Relaxed structures from a DFT study of an adlayer of EtCp on Ni/Si-terminated NiSi(010) (axes b < a < c)

They can include metastable forms and reference structures, such as a clean host or a free molecule. Learned potentials proposed many of the starting structures, and made any amorphous part.

A slab (C7H9Ni40Si40), relaxed in rev-vdW-DF2 with the first 32 atoms held:
96
Lattice="11.2008 0 0 -5.6004 10.3126 0 0 0 27.5" pbc="T T F"
Ni 1.742 0.04 6
Ni 7.342 0.04 6
Si -0.473 0.931 6
Si 5.128 0.931 6
Ni 1.058 2.618 6
Ni 6.659 2.618 6
Si 3.273 3.509 6
Si 8.873 3.509 6
Ni 1.742 5.196 6
Ni 7.343 5.196 6
Si -0.473 6.087 6
Si 5.128 6.087 6
Ni 1.058 7.774 6
Ni 6.659 7.774 6
Si -2.328 8.666 6
Si 3.273 8.666 6
Si 2.328 1.647 7.682
Si 7.928 1.647 7.682
Ni -1.058 2.538 7.682
Ni 4.542 2.538 7.682
Si 0.473 4.225 7.682
Si 6.073 4.225 7.682
Ni -1.742 5.117 7.682
Ni 3.858 5.117 7.682
Si -3.273 6.803 7.682
Si 2.328 6.803 7.682
Ni -1.058 7.695 7.682
Ni 4.542 7.695 7.682
Si 0.473 9.382 7.682
Si 6.073 9.382 7.682
Ni -1.742 10.273 7.682
Ni 3.858 10.273 7.682
Ni 7.382 0.039 9.344
Si -0.475 0.936 9.345
Si 5.227 0.916 9.263
Ni 1.011 2.638 9.337
Si 3.192 3.563 9.263
Si 5.137 6.142 9.343
Si -2.36 8.609 9.33
Ni 1.715 0.03 9.36
Ni 6.703 2.637 9.359
Si 8.899 3.498 9.386
Ni 1.713 5.239 9.38
Ni 7.38 5.201 9.352
Si -0.493 6.081 9.386
Ni 1.071 7.796 9.414
Ni 6.664 7.787 9.393
Si 3.296 8.659 9.379
Ni 4.522 2.562 10.747
Ni -1.744 10.264 10.789
Si 2.396 1.689 10.909
Si 6.037 4.26 10.951
Ni 3.886 5.155 10.964
Ni -1.045 7.684 11.031
Ni 3.894 10.286 11.024
Si 7.842 1.529 11.117
Ni -1.103 2.498 11.103
Si 0.452 4.165 11.058
Ni -1.699 5.042 11.144
Si -3.221 6.724 11.069
Si 2.372 6.84 11.073
Ni 4.511 7.743 11.144
Si 6.085 9.391 11.107
Si 0.431 9.476 11.065
Ni 1.941 0.14 12.484
Ni 6.387 2.65 12.452
Ni 1.251 2.664 12.532
Ni 1.839 5.17 12.505
Ni 6.711 7.769 12.547
Ni 1.071 7.884 12.526
Si -0.244 0.959 12.643
Si 4.774 1.004 12.608
Si 3.427 3.442 12.63
Ni 7.339 5.087 12.573
Si 5.253 6.029 12.644
Si -0.265 6.07 12.627
Si -2.372 8.628 12.621
Si 8.653 3.186 12.824
Si 3.134 8.913 12.756
Ni 6.957 0.186 12.875
C 10 0.769 14.279
C 8.963 1.941 14.387
C 3.628 9.74 14.461
C 7.665 1.228 14.673
C 2.217 10.164 14.84
H -0.454 0.866 15.086
H 6.808 1.777 15.069
H -0.65 9.846 15.132
H 9.224 2.603 15.233
H 1.318 8.252 15.196
H 4.096 9.072 15.2
C 1.371 9.245 15.684
C -0.03 9.729 16.034
H 5.593 0.385 16.557
H 1.948 9.078 16.616
H -0.531 9.005 16.692

A slab (C7H9Ni40Si40), relaxed in rev-vdW-DF2 with the first 32 atoms held:
96
Lattice="11.2008 0 0 -5.6004 10.3126 0 0 0 27.5" pbc="T T F"
Ni 1.742 0.04 6
Ni 7.342 0.04 6
Si -0.473 0.931 6
Si 5.128 0.931 6
Ni 1.058 2.618 6
Ni 6.659 2.618 6
Si 3.273 3.509 6
Si 8.873 3.509 6
Ni 1.742 5.196 6
Ni 7.343 5.196 6
Si -0.473 6.087 6
Si 5.128 6.087 6
Ni 1.058 7.774 6
Ni 6.659 7.774 6
Si -2.328 8.666 6
Si 3.273 8.666 6
Si 2.328 1.647 7.682
Si 7.928 1.647 7.682
Ni -1.058 2.538 7.682
Ni 4.542 2.538 7.682
Si 0.473 4.225 7.682
Si 6.073 4.225 7.682
Ni -1.742 5.117 7.682
Ni 3.858 5.117 7.682
Si -3.273 6.803 7.682
Si 2.328 6.803 7.682
Ni -1.058 7.695 7.682
Ni 4.542 7.695 7.682
Si 0.473 9.382 7.682
Si 6.073 9.382 7.682
Ni -1.742 10.273 7.682
Ni 3.858 10.273 7.682
Ni 7.382 0.039 9.342
Si -0.476 0.935 9.345
Si 5.226 0.918 9.263
Ni 1.012 2.638 9.337
Si 3.196 3.562 9.267
Si 5.136 6.142 9.345
Si -2.362 8.609 9.329
Ni 1.714 0.03 9.358
Ni 6.702 2.639 9.357
Si 8.899 3.499 9.385
Ni 1.715 5.238 9.38
Ni 7.378 5.202 9.355
Si -0.492 6.082 9.386
Ni 1.072 7.795 9.412
Ni 6.663 7.787 9.393
Si 3.297 8.659 9.381
Ni 4.521 2.559 10.757
Ni -1.746 10.264 10.787
Si 2.395 1.686 10.911
Si 6.036 4.257 10.955
Ni 3.887 5.155 10.969
Ni -1.046 7.685 11.031
Ni 3.892 10.287 11.028
Si 7.847 1.54 11.109
Ni -1.101 2.499 11.101
Si 0.452 4.166 11.057
Ni -1.699 5.045 11.142
Si -3.221 6.729 11.069
Si 2.372 6.841 11.074
Ni 4.512 7.745 11.147
Si 6.086 9.392 11.107
Si 0.429 9.473 11.058
Ni 1.939 0.139 12.489
Ni 6.39 2.647 12.457
Ni 1.246 2.662 12.531
Ni 1.837 5.17 12.506
Ni 1.07 7.885 12.525
Si -0.248 0.957 12.647
Si 4.773 0.99 12.619
Si 3.42 3.441 12.631
Ni 7.341 5.092 12.57
Si 5.258 6.035 12.644
Si -0.265 6.071 12.625
Ni 6.716 7.775 12.551
Si -2.362 8.633 12.632
Si 8.662 3.199 12.817
Si 3.135 8.911 12.763
Ni 6.967 0.188 12.851
C 9.993 0.776 14.285
C 8.966 1.959 14.384
C 3.608 9.753 14.469
C 7.66 1.259 14.647
C 2.191 10.191 14.804
H 6.798 1.808 15.036
H -0.462 0.87 15.092
H 9.224 2.62 15.231
H 1.262 8.294 15.203
H 4.062 9.091 15.223
H 0.224 9.693 15.508
C 1.258 9.323 15.608
C 1.664 9.298 17.091
H 2.687 8.915 17.219
H 1.622 10.307 17.526
H 0.987 8.648 17.663

A slab (C7H9Ni40Si40), relaxed in rev-vdW-DF2 with the first 32 atoms held:
96
Lattice="11.2008 0 0 -5.6004 10.3126 0 0 0 27.5" pbc="T T F"
Ni 1.742 0.04 6
Ni 7.342 0.04 6
Si -0.473 0.931 6
Si 5.128 0.931 6
Ni 1.058 2.618 6
Ni 6.659 2.618 6
Si 3.273 3.509 6
Si 8.873 3.509 6
Ni 1.742 5.196 6
Ni 7.343 5.196 6
Si -0.473 6.087 6
Si 5.128 6.087 6
Ni 1.058 7.774 6
Ni 6.659 7.774 6
Si -2.328 8.666 6
Si 3.273 8.666 6
Si 2.328 1.647 7.682
Si 7.928 1.647 7.682
Ni -1.058 2.538 7.682
Ni 4.542 2.538 7.682
Si 0.473 4.225 7.682
Si 6.073 4.225 7.682
Ni -1.742 5.117 7.682
Ni 3.858 5.117 7.682
Si -3.273 6.803 7.682
Si 2.328 6.803 7.682
Ni -1.058 7.695 7.682
Ni 4.542 7.695 7.682
Si 0.473 9.382 7.682
Si 6.073 9.382 7.682
Ni -1.742 10.273 7.682
Ni 3.858 10.273 7.682
Ni 1.77 0.037 9.341
Ni 7.341 0.05 9.346
Si -0.442 0.938 9.327
Si 5.157 0.952 9.335
Si 3.251 3.518 9.338
Si 8.868 3.519 9.345
Si 5.172 6.091 9.318
Si 3.241 8.675 9.309
Ni 1.058 2.637 9.362
Ni 6.676 2.651 9.405
Ni 1.712 5.21 9.393
Ni 7.36 5.213 9.355
Si -0.491 6.097 9.358
Ni 1.03 7.782 9.362
Ni 6.683 7.787 9.363
Si -2.311 8.636 9.379
Ni 3.867 5.146 10.947
Ni 4.533 7.715 10.935
Si 2.374 1.644 11.006
Si 7.981 1.613 11.029
Ni -1.06 2.534 11.003
Ni 4.546 2.568 11.003
Ni -1.748 5.112 11.043
Si 2.366 6.848 11.004
Si 0.454 9.345 11.039
Si 6.063 9.396 11.001
Ni -1.714 10.28 10.984
Ni 3.885 10.257 10.973
Si 0.428 4.236 11.076
Si 6.057 4.317 11.077
Si -3.312 6.74 11.107
Ni -1.094 7.651 11.135
Ni 7.364 0.035 12.549
Ni 1.732 0.095 12.549
Ni 1.089 2.632 12.521
Ni 6.671 2.659 12.456
Ni 1.786 5.265 12.501
Si -0.393 0.903 12.619
Si 5.238 0.919 12.61
Si 3.196 3.512 12.617
Si 8.796 3.514 12.631
Ni 1.11 7.8 12.577
Ni 6.598 7.846 12.55
Si -2.436 8.718 12.612
Si 5.07 6.147 12.659
Si 3.266 8.622 12.693
Ni 7.248 5.279 12.829
Si -0.381 6.052 12.763
C -1.359 5.467 14.34
C -1.592 3.948 14.448
C -2.781 5.986 14.45
H -2.968 7.045 14.624
H -0.737 3.305 14.677
H 7.239 2 14.978
C 7.62 4.98 15.064
C 8.355 3.78 15.174
H -0.779 5.804 15.227
H 9.565 1.202 15.407
H 6.634 5.136 15.502
C 7.851 2.508 15.761
C 8.93 1.54 16.242
H 7.139 2.748 16.567
H 8.471 0.645 16.684
H 9.581 2.004 16.998

A slab (C7H9Ni40Si40), relaxed in rev-vdW-DF2 with the first 32 atoms held:
96
Lattice="11.2008 0 0 -5.6004 10.3126 0 0 0 27.5" pbc="T T F"
Ni 1.742 0.04 6
Ni 7.342 0.04 6
Si -0.473 0.931 6
Si 5.128 0.931 6
Ni 1.058 2.618 6
Ni 6.659 2.618 6
Si 3.273 3.509 6
Si 8.873 3.509 6
Ni 1.742 5.196 6
Ni 7.343 5.196 6
Si -0.473 6.087 6
Si 5.128 6.087 6
Ni 1.058 7.774 6
Ni 6.659 7.774 6
Si -2.328 8.666 6
Si 3.273 8.666 6
Si 2.328 1.647 7.682
Si 7.928 1.647 7.682
Ni -1.058 2.538 7.682
Ni 4.542 2.538 7.682
Si 0.473 4.225 7.682
Si 6.073 4.225 7.682
Ni -1.742 5.117 7.682
Ni 3.858 5.117 7.682
Si -3.273 6.803 7.682
Si 2.328 6.803 7.682
Ni -1.058 7.695 7.682
Ni 4.542 7.695 7.682
Si 0.473 9.382 7.682
Si 6.073 9.382 7.682
Ni -1.742 10.273 7.682
Ni 3.858 10.273 7.682
Ni 7.383 0.039 9.344
Si -0.475 0.936 9.345
Si 5.227 0.916 9.263
Ni 1.011 2.638 9.337
Si 3.192 3.563 9.263
Si 5.137 6.143 9.343
Si -2.36 8.61 9.33
Ni 1.715 0.03 9.36
Ni 6.704 2.638 9.359
Si 8.899 3.499 9.386
Ni 1.713 5.239 9.38
Ni 7.38 5.201 9.352
Si -0.493 6.081 9.386
Ni 1.071 7.797 9.414
Ni 6.664 7.787 9.393
Si 3.296 8.659 9.38
Ni 4.522 2.563 10.746
Ni -1.744 10.265 10.789
Si 2.396 1.689 10.909
Si 6.036 4.261 10.95
Ni 3.885 5.156 10.963
Ni -1.044 7.684 11.031
Ni 3.894 10.287 11.024
Si 7.842 1.529 11.117
Ni -1.103 2.499 11.102
Si 0.452 4.166 11.059
Ni -1.698 5.042 11.144
Si -3.221 6.724 11.069
Si 2.37 6.842 11.074
Ni 4.51 7.744 11.145
Si 6.085 9.391 11.107
Si 0.431 9.477 11.066
Ni 1.941 0.141 12.485
Ni 1.252 2.665 12.532
Ni 6.386 2.652 12.451
Ni 1.839 5.17 12.506
Ni 6.71 7.768 12.546
Ni 1.07 7.886 12.528
Si -0.243 0.96 12.642
Si 4.774 1.006 12.607
Si 3.429 3.444 12.631
Ni 7.338 5.088 12.572
Si 5.251 6.029 12.644
Si -0.264 6.072 12.627
Si -2.374 8.627 12.619
Si 8.653 3.188 12.822
Si 3.133 8.914 12.758
Ni 6.956 0.189 12.876
C 10.001 0.772 14.279
C 8.965 1.944 14.385
C 3.627 9.744 14.462
C 7.667 1.234 14.673
C 2.217 10.17 14.842
H -0.453 0.868 15.085
H 6.809 1.784 15.067
H -0.65 9.855 15.126
H 9.227 2.608 15.23
H 1.316 8.26 15.202
H 4.095 9.075 15.202
C 1.369 9.254 15.687
C -0.033 9.742 16.031
H 5.589 0.402 16.548
H 1.944 9.09 16.621
H -0.536 9.022 16.692

A slab (C7H9Ni40Si40), relaxed in rev-vdW-DF2 with the first 32 atoms held:
96
Lattice="11.2008 0 0 -5.6004 10.3126 0 0 0 27.5" pbc="T T F"
Ni 1.742 0.04 6
Ni 7.342 0.04 6
Si -0.473 0.931 6
Si 5.128 0.931 6
Ni 1.058 2.618 6
Ni 6.659 2.618 6
Si 3.273 3.509 6
Si 8.873 3.509 6
Ni 1.742 5.196 6
Ni 7.343 5.196 6
Si -0.473 6.087 6
Si 5.128 6.087 6
Ni 1.058 7.774 6
Ni 6.659 7.774 6
Si -2.328 8.666 6
Si 3.273 8.666 6
Si 2.328 1.647 7.682
Si 7.928 1.647 7.682
Ni -1.058 2.538 7.682
Ni 4.542 2.538 7.682
Si 0.473 4.225 7.682
Si 6.073 4.225 7.682
Ni -1.742 5.117 7.682
Ni 3.858 5.117 7.682
Si -3.273 6.803 7.682
Si 2.328 6.803 7.682
Ni -1.058 7.695 7.682
Ni 4.542 7.695 7.682
Si 0.473 9.382 7.682
Si 6.073 9.382 7.682
Ni -1.742 10.273 7.682
Ni 3.858 10.273 7.682
Ni 1.771 0.037 9.341
Ni 7.34 0.051 9.347
Si -0.44 0.937 9.325
Si 5.157 0.953 9.335
Si 3.251 3.517 9.339
Si 8.868 3.52 9.344
Si 5.173 6.091 9.318
Si 3.239 8.674 9.308
Ni 1.059 2.637 9.36
Ni 6.675 2.652 9.406
Ni 1.711 5.21 9.393
Ni 7.36 5.213 9.354
Si -0.491 6.096 9.359
Ni 1.029 7.782 9.361
Ni 6.683 7.787 9.364
Si -2.31 8.637 9.379
Ni 3.865 5.145 10.944
Ni 4.533 7.716 10.933
Si 2.374 1.645 11.008
Si 7.983 1.616 11.028
Ni -1.058 2.532 10.999
Ni 4.545 2.568 11.006
Ni -1.75 5.111 11.043
Si 2.365 6.848 11.003
Si 0.456 9.344 11.041
Si 6.062 9.398 11.002
Ni -1.713 10.281 10.985
Ni 3.886 10.257 10.969
Si 0.428 4.235 11.077
Si 6.056 4.318 11.076
Si -3.311 6.74 11.107
Ni -1.093 7.651 11.136
Ni 7.369 0.037 12.548
Ni 1.73 0.095 12.55
Ni 1.087 2.63 12.522
Ni 6.677 2.663 12.456
Ni 1.785 5.266 12.502
Ni 6.598 7.845 12.549
Si -0.398 0.902 12.623
Si 5.245 0.92 12.605
Si 3.193 3.512 12.62
Si 8.805 3.513 12.629
Ni 1.111 7.799 12.579
Si -2.435 8.72 12.611
Si 5.066 6.149 12.656
Si 3.268 8.622 12.692
Ni 7.247 5.28 12.829
Si -0.382 6.051 12.767
C -1.365 5.463 14.341
C -1.614 3.943 14.432
C -2.786 5.991 14.44
H -2.965 7.051 14.625
H -0.774 3.293 14.696
C 7.596 4.989 15.043
H 8.037 1.684 15.05
C 8.314 3.782 15.142
H -0.789 5.793 15.232
H 5.726 2.682 15.413
H 6.61 5.16 15.472
C 7.866 2.51 15.772
C 6.417 2.492 16.25
H 8.556 2.29 16.61
H 6.164 1.51 16.673
H 6.236 3.252 17.024

A slab (C14H18Ni40Si40), relaxed in rev-vdW-DF2 with the first 32 atoms held:
112
Lattice="11.2008 0 0 -5.6004 10.3126 0 0 0 27.5" pbc="T T F"
Ni 1.742 0.04 6
Ni 7.342 0.04 6
Si -0.473 0.931 6
Si 5.128 0.931 6
Ni 1.058 2.618 6
Ni 6.659 2.618 6
Si 3.273 3.509 6
Si 8.873 3.509 6
Ni 1.742 5.196 6
Ni 7.343 5.196 6
Si -0.473 6.087 6
Si 5.128 6.087 6
Ni 1.058 7.774 6
Ni 6.659 7.774 6
Si -2.328 8.666 6
Si 3.273 8.666 6
Si 2.328 1.647 7.682
Si 7.928 1.647 7.682
Ni -1.058 2.538 7.682
Ni 4.542 2.538 7.682
Si 0.473 4.225 7.682
Si 6.073 4.225 7.682
Ni -1.742 5.117 7.682
Ni 3.858 5.117 7.682
Si -3.273 6.803 7.682
Si 2.328 6.803 7.682
Ni -1.058 7.695 7.682
Ni 4.542 7.695 7.682
Si 0.473 9.382 7.682
Si 6.073 9.382 7.682
Ni -1.742 10.273 7.682
Ni 3.858 10.273 7.682
Ni 7.373 0.04 9.341
Si -0.473 0.936 9.347
Si 5.196 0.913 9.299
Si 3.173 3.527 9.251
Ni 7.387 5.205 9.335
Si 5.189 6.141 9.299
Si -2.344 8.627 9.335
Ni 1.722 0.028 9.387
Ni 1.002 2.642 9.354
Ni 6.694 2.639 9.379
Si 8.891 3.485 9.373
Ni 1.692 5.228 9.393
Si -0.489 6.087 9.361
Ni 1.069 7.803 9.4
Ni 6.682 7.796 9.415
Si 3.313 8.672 9.378
Ni 4.514 2.582 10.791
Ni 3.879 5.13 10.82
Si 2.4 1.689 10.925
Ni -1.739 10.253 10.888
Si 6.085 4.306 10.996
Si 2.406 6.837 11.005
Ni -1.058 7.661 11.022
Ni 3.903 10.285 11.026
Si 7.843 1.518 11.103
Ni -1.111 2.513 11.115
Si 0.413 4.202 11.103
Ni -1.725 5.051 11.066
Si -3.255 6.713 11.093
Ni 4.55 7.709 11.138
Si 6.093 9.354 11.145
Si 0.43 9.456 11.07
Ni 6.405 2.654 12.433
Ni 1.911 0.124 12.494
Ni 1.265 2.69 12.537
Ni 1.833 5.23 12.473
Ni 1.14 7.865 12.476
Si -0.24 0.971 12.634
Si 5.048 5.92 12.64
Si -2.374 8.603 12.609
Si 4.816 1.031 12.653
Si 3.446 3.538 12.655
Si -0.331 6.14 12.682
Ni 6.639 7.673 12.703
Si 3.171 8.887 12.742
Si 8.63 3.174 12.814
Ni 7.34 5.12 12.819
Ni 6.985 0.179 12.862
C 9.998 0.766 14.27
C -1.414 6.327 14.297
C -2.094 7.731 14.305
C 8.965 1.939 14.383
C 3.616 9.739 14.448
C -2.561 5.354 14.505
C -3.585 7.493 14.543
C 7.669 1.233 14.674
C 7.431 6.059 14.711
C 2.207 10.168 14.825
H -1.645 8.405 15.047
H -0.463 0.86 15.084
H 6.811 1.788 15.06
H -2.374 4.43 15.052
H -0.71 6.238 15.146
H 1.037 8.375 15.082
H -4.156 9.481 15.124
H 9.24 2.577 15.243
H 6.559 5.648 15.228
H 4.061 9.084 15.213
H 5.792 8.258 15.379
H 5.043 0.037 15.492
C -4.326 8.442 15.459
C 1.334 9.269 15.666
C 0.109 9.948 16.273
H 1.976 8.878 16.481
H 6.002 0.471 16.925
C -3.897 8.287 16.929
H -0.464 9.235 16.885
H -2.82 8.474 17.05
H 7.092 7.273 17.3
H -4.438 9.004 17.563

A slab (C14H18Ni40Si40), relaxed in rev-vdW-DF2 with the first 32 atoms held:
112
Lattice="11.2008 0 0 -5.6004 10.3126 0 0 0 27.5" pbc="T T F"
Ni 1.742 0.04 6
Ni 7.342 0.04 6
Si -0.473 0.931 6
Si 5.128 0.931 6
Ni 1.058 2.618 6
Ni 6.659 2.618 6
Si 3.273 3.509 6
Si 8.873 3.509 6
Ni 1.742 5.196 6
Ni 7.343 5.196 6
Si -0.473 6.087 6
Si 5.128 6.087 6
Ni 1.058 7.774 6
Ni 6.659 7.774 6
Si -2.328 8.666 6
Si 3.273 8.666 6
Si 2.328 1.647 7.682
Si 7.928 1.647 7.682
Ni -1.058 2.538 7.682
Ni 4.542 2.538 7.682
Si 0.473 4.225 7.682
Si 6.073 4.225 7.682
Ni -1.742 5.117 7.682
Ni 3.858 5.117 7.682
Si -3.273 6.803 7.682
Si 2.328 6.803 7.682
Ni -1.058 7.695 7.682
Ni 4.542 7.695 7.682
Si 0.473 9.382 7.682
Si 6.073 9.382 7.682
Ni -1.742 10.273 7.682
Ni 3.858 10.273 7.682
Ni 7.372 0.039 9.339
Si -0.475 0.937 9.35
Si 5.194 0.914 9.3
Si 3.175 3.526 9.254
Ni 7.387 5.205 9.336
Si 5.19 6.139 9.299
Si -2.346 8.628 9.335
Ni 1.72 0.029 9.388
Ni 1.002 2.642 9.356
Ni 6.693 2.64 9.377
Si 8.893 3.485 9.376
Ni 1.693 5.227 9.393
Si -0.488 6.087 9.359
Ni 1.07 7.801 9.396
Ni 6.682 7.796 9.414
Si 3.314 8.673 9.378
Ni 4.514 2.581 10.797
Ni 3.883 5.128 10.824
Si 2.398 1.69 10.929
Ni -1.741 10.253 10.89
Si 6.088 4.307 11.001
Si 2.409 6.835 11.002
Ni -1.058 7.66 11.019
Ni 3.901 10.286 11.03
Si 7.851 1.53 11.094
Ni -1.112 2.514 11.125
Si 0.413 4.202 11.103
Ni -1.724 5.055 11.064
Si -3.256 6.714 11.096
Ni 4.555 7.706 11.134
Si 6.091 9.356 11.144
Si 0.427 9.451 11.06
Ni 6.41 2.652 12.432
Ni 1.904 0.124 12.495
Ni 1.258 2.688 12.538
Ni 1.833 5.231 12.471
Ni 1.146 7.863 12.471
Si -0.248 0.969 12.645
Si 5.054 5.924 12.643
Si -2.371 8.609 12.608
Si 4.826 1.024 12.653
Si 3.438 3.536 12.653
Si -0.329 6.141 12.678
Ni 6.644 7.679 12.708
Si 3.183 8.877 12.738
Ni 7.004 0.173 12.831
Si 8.63 3.17 12.828
Ni 7.344 5.122 12.825
C 9.989 0.758 14.283
C -1.405 6.338 14.297
C -2.081 7.744 14.306
C 8.95 1.928 14.398
C 3.614 9.726 14.449
C -2.553 5.366 14.508
C -3.574 7.508 14.549
C 7.654 1.213 14.66
C 7.44 6.074 14.715
C 2.192 10.145 14.784
H 6.782 1.75 15.043
H -1.626 8.421 15.046
H 10.729 0.852 15.097
H -2.366 4.443 15.057
H -0.699 6.247 15.143
H 1.211 8.253 15.065
H -4.16 9.495 15.119
H 6.569 5.665 15.233
H 4.056 9.074 15.217
H 9.214 2.561 15.266
H 5.81 8.258 15.412
C -4.309 8.459 15.469
H 0.237 9.668 15.507
C 1.256 9.248 15.552
C -3.848 8.328 16.931
H -2.773 8.542 17.03
C 1.69 9.083 17.016
H 2.694 8.639 17.088
H 7.173 7.314 17.317
H 1.712 10.056 17.53
H 0.993 8.425 17.555
H -4.393 9.039 17.569

A slab (C14H18Ni40Si40), relaxed in rev-vdW-DF2 with the first 32 atoms held:
112
Lattice="11.2008 0 0 -5.6004 10.3126 0 0 0 27.5" pbc="T T F"
Ni 1.742 0.04 6
Ni 7.342 0.04 6
Si -0.473 0.931 6
Si 5.128 0.931 6
Ni 1.058 2.618 6
Ni 6.659 2.618 6
Si 3.273 3.509 6
Si 8.873 3.509 6
Ni 1.742 5.196 6
Ni 7.343 5.196 6
Si -0.473 6.087 6
Si 5.128 6.087 6
Ni 1.058 7.774 6
Ni 6.659 7.774 6
Si -2.328 8.666 6
Si 3.273 8.666 6
Si 2.328 1.647 7.682
Si 7.928 1.647 7.682
Ni -1.058 2.538 7.682
Ni 4.542 2.538 7.682
Si 0.473 4.225 7.682
Si 6.073 4.225 7.682
Ni -1.742 5.117 7.682
Ni 3.858 5.117 7.682
Si -3.273 6.803 7.682
Si 2.328 6.803 7.682
Ni -1.058 7.695 7.682
Ni 4.542 7.695 7.682
Si 0.473 9.382 7.682
Si 6.073 9.382 7.682
Ni -1.742 10.273 7.682
Ni 3.858 10.273 7.682
Ni 1.8 0.028 9.322
Ni 7.306 0.034 9.343
Si -0.363 0.951 9.255
Si 5.143 0.955 9.326
Si 8.822 3.564 9.289
Si 3.195 8.612 9.277
Ni 1.101 2.653 9.384
Ni 6.631 2.663 9.374
Si 3.288 3.497 9.383
Ni 1.739 5.202 9.395
Ni 7.342 5.242 9.359
Si -0.501 6.122 9.367
Si 5.152 6.064 9.35
Ni 1.027 7.775 9.396
Ni 6.697 7.791 9.409
Si -2.289 8.626 9.392
Ni 3.86 10.251 10.716
Ni -1.087 2.568 10.835
Si 8.007 1.654 10.902
Ni 4.556 7.709 10.902
Si 0.405 4.281 11.036
Ni -1.754 5.138 11.038
Ni 3.905 5.069 11.049
Si 2.405 6.765 11.034
Si 6.041 9.482 11.012
Ni -1.685 10.266 10.982
Si 2.323 1.528 11.064
Ni 4.54 2.52 11.086
Si 6.07 4.275 11.09
Si -3.275 6.785 11.134
Si 0.48 9.359 11.1
Ni -1.101 7.703 11.213
Ni 0.882 2.588 12.368
Ni 6.805 2.66 12.439
Ni 7.55 0.091 12.463
Si 10.441 0.926 12.533
Ni 1.819 5.124 12.536
Ni 6.596 7.905 12.501
Si 5.355 0.935 12.611
Si 8.923 3.478 12.622
Si 5.146 6.164 12.639
Ni 1.183 7.784 12.551
Si 3.34 8.619 12.64
Si -0.317 6.061 12.738
Si -2.465 8.919 12.71
Ni 1.395 0.167 12.836
Si 3.086 3.178 12.794
Ni 7.327 5.272 12.794
C 4.401 0.74 14.253
C -1.281 5.482 14.316
C 3.389 1.932 14.365
C -1.517 3.965 14.429
C -2.709 5.992 14.386
C -1.997 9.724 14.439
H -2.894 7.053 14.541
C 2.078 1.243 14.635
H -0.662 3.335 14.703
C -3.403 10.177 14.809
H 1.226 1.809 15.018
H 7.911 1.768 15.021
H 5.153 0.817 15.055
C 7.699 5.004 15.053
H -4.518 8.36 15.128
H 3.654 2.583 15.22
C 8.43 3.813 15.178
H -0.721 5.835 15.21
H -1.538 9.059 15.191
H 4.962 10.21 15.254
H 6.714 5.181 15.483
C -4.298 9.306 15.659
C 7.992 2.542 15.817
H 5.855 2.945 15.922
C 5.592 9.938 16.116
H 8.804 2.18 16.475
H -3.698 9.015 16.546
C 6.677 2.635 16.586
H 0.169 0.532 16.715
H 5.021 9.23 16.735
H 6.411 1.661 17.021
H 6.742 3.366 17.406

A slab (C14H18Ni40Si40), relaxed in rev-vdW-DF2 with the first 32 atoms held:
112
Lattice="11.2008 0 0 -5.6004 10.3126 0 0 0 27.5" pbc="T T F"
Ni 1.742 0.04 6
Ni 7.342 0.04 6
Si -0.473 0.931 6
Si 5.128 0.931 6
Ni 1.058 2.618 6
Ni 6.659 2.618 6
Si 3.273 3.509 6
Si 8.873 3.509 6
Ni 1.742 5.196 6
Ni 7.343 5.196 6
Si -0.473 6.087 6
Si 5.128 6.087 6
Ni 1.058 7.774 6
Ni 6.659 7.774 6
Si -2.328 8.666 6
Si 3.273 8.666 6
Si 2.328 1.647 7.682
Si 7.928 1.647 7.682
Ni -1.058 2.538 7.682
Ni 4.542 2.538 7.682
Si 0.473 4.225 7.682
Si 6.073 4.225 7.682
Ni -1.742 5.117 7.682
Ni 3.858 5.117 7.682
Si -3.273 6.803 7.682
Si 2.328 6.803 7.682
Ni -1.058 7.695 7.682
Ni 4.542 7.695 7.682
Si 0.473 9.382 7.682
Si 6.073 9.382 7.682
Ni -1.742 10.273 7.682
Ni 3.858 10.273 7.682
Ni 1.706 0.033 9.344
Ni 7.402 0.028 9.323
Si 5.239 0.95 9.253
Si -0.458 0.955 9.327
Si 3.221 3.564 9.289
Si -2.405 8.613 9.277
Ni 1.03 2.663 9.374
Ni 6.702 2.653 9.384
Si 8.888 3.498 9.382
Ni 1.742 5.242 9.358
Ni 7.339 5.202 9.395
Si -0.449 6.065 9.351
Si 5.098 6.121 9.368
Ni 1.096 7.792 9.409
Ni 6.627 7.774 9.396
Si 3.313 8.626 9.393
Ni -1.737 10.251 10.719
Ni 4.517 2.564 10.83
Si 2.407 1.652 10.901
Ni -1.044 7.712 10.901
Si 6.004 4.282 11.035
Ni 3.845 5.138 11.042
Si -3.197 6.765 11.035
Si 0.444 9.485 11.015
Ni 3.917 10.266 10.984
Si 7.925 1.529 11.065
Ni -1.061 2.521 11.086
Si 0.467 4.276 11.088
Ni -1.698 5.07 11.05
Si 2.326 6.787 11.131
Si 6.08 9.356 11.1
Ni 4.499 7.701 11.216
Ni 6.484 2.589 12.369
Ni 1.206 2.661 12.434
Ni 1.948 0.088 12.458
Si 4.844 0.926 12.537
Ni 7.415 5.125 12.538
Ni 1 7.908 12.501
Si -0.242 0.936 12.609
Si 3.323 3.473 12.609
Si -0.457 6.172 12.635
Ni 6.78 7.779 12.554
Si -2.263 8.616 12.641
Si 5.276 6.057 12.749
Si 3.143 8.922 12.715
Ni 7.002 0.169 12.839
Si 8.685 3.179 12.796
Ni 1.722 5.272 12.789
C 10.013 0.748 14.257
C 4.304 5.474 14.329
C 8.998 1.939 14.369
C 4.064 3.958 14.426
C 2.879 5.992 14.393
C 3.617 9.73 14.443
C 7.689 1.246 14.643
H 2.695 7.052 14.555
H 4.908 3.319 14.708
C 2.211 10.179 14.815
H 6.835 1.809 15.025
C 2.06 4.993 15.005
H -0.433 0.829 15.057
H 2.532 1.675 15.099
C 2.78 3.791 15.116
H 1.085 8.366 15.115
H 9.266 2.593 15.219
H 4.865 5.821 15.225
H 4.077 9.064 15.193
H -0.613 10.239 15.284
H 1.065 5.152 15.423
C 1.318 9.301 15.659
C 2.321 2.532 15.767
H 1.227 2.564 15.91
C 0.017 9.938 16.136
H 1.922 8.992 16.537
H -0.561 9.225 16.741
H 5.811 0.514 16.756
H 4.112 2.278 16.996
C 3.02 2.303 17.119
H 2.707 1.343 17.554
H 2.776 3.104 17.831
